Relaxed crystal structures

Cs2PdAs2 (Cmcm), relaxed in PBE:
{"group": "Cmcm", "cell": {"a": 11.23, "b": 8.874, "c": 6.823}, "sites": [["Cs", "8g", 0.3012, 0.0843, 0.25], ["Pd", "4c", 0, 0.9569, 0.25], ["As", "8f", 0, 0.2056, 0.0649]]}
